Relaxed point defects in Ta3Si (P42/n)

Each is one defect in a periodic cell, named by the atoms that it adds and removes. Nearby atoms may have rearranged, and its site needn't be the most stable one. Unless it was free, the lattice is the bulk crystal's, which may come from another functional.

One interstitial Cu atom (CuSi16Ta48), relaxed in r2SCAN with the lattice free:
65
Lattice="-0.0141 -0.0414 -10.4145 -10.255 -0.0146 5.1929 0.0284 10.1656 -5.1655" pbc="T T T"
Si -0.438 7.892 -13.14
Ta -2.808 8.936 -12.894
Ta -0.336 4.425 -11.545
Ta -4.07 7.334 -10.525
Ta -1.054 7.828 -10.497
Si -2.223 5.519 -10.211
Si -2.946 9.593 -10.177
Ta -6.795 6.555 -9.237
Ta -8.554 8.587 -9.248
Ta -5.494 9.485 -9.159
Ta -0.602 0.302 -9.076
Ta -3.621 1.604 -8.965
Ta -4.472 4.662 -9.007
Ta -1.542 3.362 -8.942
Ta -7.886 3.977 -7.919
Si -4.66 7.289 -7.945
Si -0.426 7.884 -7.915
Si -5.619 2.792 -7.663
Ta -2.406 6.112 -7.656
Ta -2.709 9.066 -7.632
Ta -1.883 1.028 -6.649
Ta -5.781 5.413 -6.573
Ta -8.698 6.709 -6.65
Ta -6.647 8.452 -6.648
Ta -9.495 9.724 -6.563
Ta -0.165 4.747 -6.499
Ta -4.808 0.568 -6.449
Ta -3.507 3.497 -6.369
Cu -1.177 2.843 -5.472
Si -7.396 0.405 -5.376
Si -7.972 4.576 -5.34
Ta -4.023 7.379 -5.322
Ta -1.041 7.772 -5.29
Ta -6.179 2.67 -5.069
Ta -9.17 2.31 -5.042
Si -2.204 5.448 -5.041
Si -2.846 9.668 -5.011
Ta -6.799 6.58 -4.068
Ta -9.841 5.704 -3.983
Ta -8.555 8.638 -4.035
Ta -5.461 9.48 -3.964
Ta -0.681 0.374 -3.868
Ta -3.583 1.637 -3.773
Ta -4.476 4.683 -3.83
Ta -1.655 3.502 -3.304
Si -4.677 7.24 -2.767
Ta -7.505 1.043 -2.743
Ta -7.847 3.997 -2.704
Ta -2.349 6.137 -2.469
Si -9.827 2.191 -2.378
Si -5.554 2.81 -2.446
Ta -5.754 5.414 -1.362
Ta -8.595 6.794 -1.444
Ta -6.603 8.491 -1.443
Ta -9.581 9.77 -1.36
Ta -4.733 0.591 -1.25
Ta -1.674 1.494 -1.094
Ta -3.445 3.563 -1.066
Si -7.316 0.417 -0.183
Si -7.95 4.627 -0.131
Ta -6.151 2.711 0.105
Ta -9.03 2.304 0.188
Ta -9.814 5.73 1.261
Ta -7.489 1.029 2.461
Si -9.779 2.194 2.795
